Relaxed structures: P-6m2 TaN(11-20) on P63/mmc C(0001)

3 cells of TaN(11-20) on 8 of C(0001), with [1-100] along [11-20]; the film is strained by −1.6% and −3.2% in the plane and +1.2% along its normal. The learned potential PET-MAD placed the film on the substrate, for up to three pairs of terminations. DFT then relaxed up to 6 Å on each side of the interface, with the rest of the substrate held and the rest of the film rigid, and the same atoms of each slab alone.

The interface (64 C, 24 N and 24 Ta atoms), relaxed in r2SCAN+rVV10:
112
Lattice="4.912 0 0 0 8.5078 0 0 0 38.4" pbc="T T F"
C 2.437 1.413 7.673
C 4.893 1.413 7.673
C 1.209 2.122 7.673
C 3.665 2.122 7.673
C 1.209 3.541 7.673
C 3.665 3.541 7.673
C 2.437 4.249 7.673
C 4.893 4.249 7.673
C 2.437 5.668 7.673
C 4.893 5.668 7.673
C 1.209 6.376 7.673
C 3.665 6.376 7.673
C 1.209 7.794 7.673
C 3.665 7.794 7.673
C 2.437 8.503 7.673
C 4.893 8.503 7.673
C 1.222 0.707 11.176
C 3.678 0.707 11.176
C 1.222 2.125 11.176
C 3.678 2.125 11.176
C 2.45 2.834 11.176
C 4.906 2.834 11.176
C 2.45 4.252 11.176
C 4.906 4.252 11.176
C 1.222 4.961 11.176
C 3.678 4.961 11.176
C 1.222 6.379 11.176
C 3.678 6.379 11.176
C 2.45 7.088 11.176
C 4.906 7.088 11.176
C 2.45 8.506 11.176
C 4.906 8.506 11.176
C 0.011 0.049 14.619
C 2.467 0.049 14.62
C 0.011 1.466 14.62
C 2.466 1.466 14.62
C 1.239 2.176 14.618
C 3.695 2.176 14.623
C 1.239 3.593 14.62
C 3.695 3.593 14.625
C 0.011 4.303 14.623
C 2.466 4.303 14.623
C 0.011 5.72 14.622
C 2.467 5.72 14.623
C 1.239 6.43 14.619
C 3.695 6.429 14.625
C 1.239 7.847 14.618
C 3.695 7.847 14.623
C 2.387 0.033 17.946
C 1.161 0.748 17.897
C 1.161 6.435 17.901
C 2.387 7.149 17.948
C 4.88 0.041 18.029
C 1.171 2.167 17.953
C 2.394 2.873 17.972
C 4.868 2.876 18.036
C 2.394 4.31 17.973
C 4.867 4.307 18.037
C 1.171 5.016 17.955
C 4.88 7.142 18.03
C 3.632 2.185 18.061
C 3.632 4.998 18.063
C 3.624 0.746 18.228
C 3.624 6.438 18.234
Ta 3.122 7.843 20.313
Ta 3.123 2.171 20.397
Ta 3.123 5.01 20.398
N 1.64 0.766 20.575
N 1.635 3.59 20.615
N 1.64 6.414 20.577
N 4.018 0.741 21.83
N 4.011 3.59 21.833
N 4.018 6.439 21.831
Ta 0.77 7.844 21.848
Ta 0.758 2.169 21.863
Ta 0.758 5.011 21.864
Ta 3.211 7.844 23.346
N 1.554 0.749 23.366
Ta 3.205 2.17 23.36
N 1.551 3.59 23.373
Ta 3.205 5.01 23.361
N 1.554 6.431 23.366
N 4.011 0.752 24.842
Ta 0.745 2.171 24.841
N 4.012 3.59 24.847
Ta 0.745 5.008 24.841
N 4.011 6.428 24.843
Ta 0.745 7.844 24.836
N 1.559 0.753 26.33
Ta 3.199 2.172 26.334
N 1.559 3.589 26.33
Ta 3.199 5.008 26.334
N 1.559 6.425 26.33
Ta 3.199 7.844 26.334
N 4.008 0.753 27.791
Ta 0.739 2.171 27.806
N 4.008 3.589 27.791
Ta 0.739 5.007 27.806
N 4.008 6.425 27.791
Ta 0.739 7.843 27.806
N 1.549 0.752 29.311
Ta 3.211 2.173 29.32
N 1.549 3.588 29.311
Ta 3.211 5.009 29.32
N 1.549 6.424 29.311
Ta 3.211 7.845 29.32
N 4.072 0.754 30.645
N 4.072 3.59 30.645
N 4.072 6.426 30.645
Ta 0.642 2.173 30.707
Ta 0.642 5.009 30.707
Ta 0.642 7.845 30.707

The strained slab of P-6m2 TaN(11-20) alone (24 N and 24 Ta atoms), relaxed in r2SCAN+rVV10:
48
Lattice="4.912 0 0 0 8.5078 0 0 0 24" pbc="T T F"
N 1.618 0.751 6.926
Ta 3.082 2.169 6.858
N 1.618 3.587 6.926
Ta 3.082 5.005 6.858
N 1.618 6.423 6.926
Ta 3.082 7.841 6.858
N 3.991 0.751 8.261
Ta 0.725 2.169 8.262
N 3.991 3.587 8.261
Ta 0.725 5.005 8.262
N 3.991 6.423 8.261
Ta 0.725 7.841 8.262
N 1.513 0.751 9.77
Ta 3.171 2.169 9.765
N 1.513 3.587 9.77
Ta 3.171 5.005 9.765
N 1.513 6.423 9.77
Ta 3.171 7.841 9.765
Ta 0.709 2.169 11.248
Ta 0.709 5.005 11.248
Ta 0.709 7.841 11.248
N 3.976 0.751 11.254
N 3.976 3.587 11.254
N 3.976 6.423 11.254
N 1.524 0.75 12.739
Ta 3.164 2.169 12.743
N 1.524 3.586 12.739
Ta 3.164 5.005 12.743
N 1.524 6.422 12.739
Ta 3.164 7.841 12.743
N 3.973 0.75 14.2
Ta 0.704 2.169 14.215
N 3.973 3.586 14.2
Ta 0.704 5.005 14.215
N 3.973 6.422 14.2
Ta 0.704 7.841 14.215
N 1.514 0.749 15.72
Ta 3.176 2.17 15.729
N 1.514 3.585 15.72
Ta 3.176 5.006 15.729
N 1.514 6.421 15.72
Ta 3.176 7.842 15.729
N 4.037 0.751 17.053
Ta 0.607 2.17 17.116
N 4.037 3.587 17.053
Ta 0.607 5.006 17.116
N 4.037 6.423 17.053
Ta 0.607 7.842 17.116
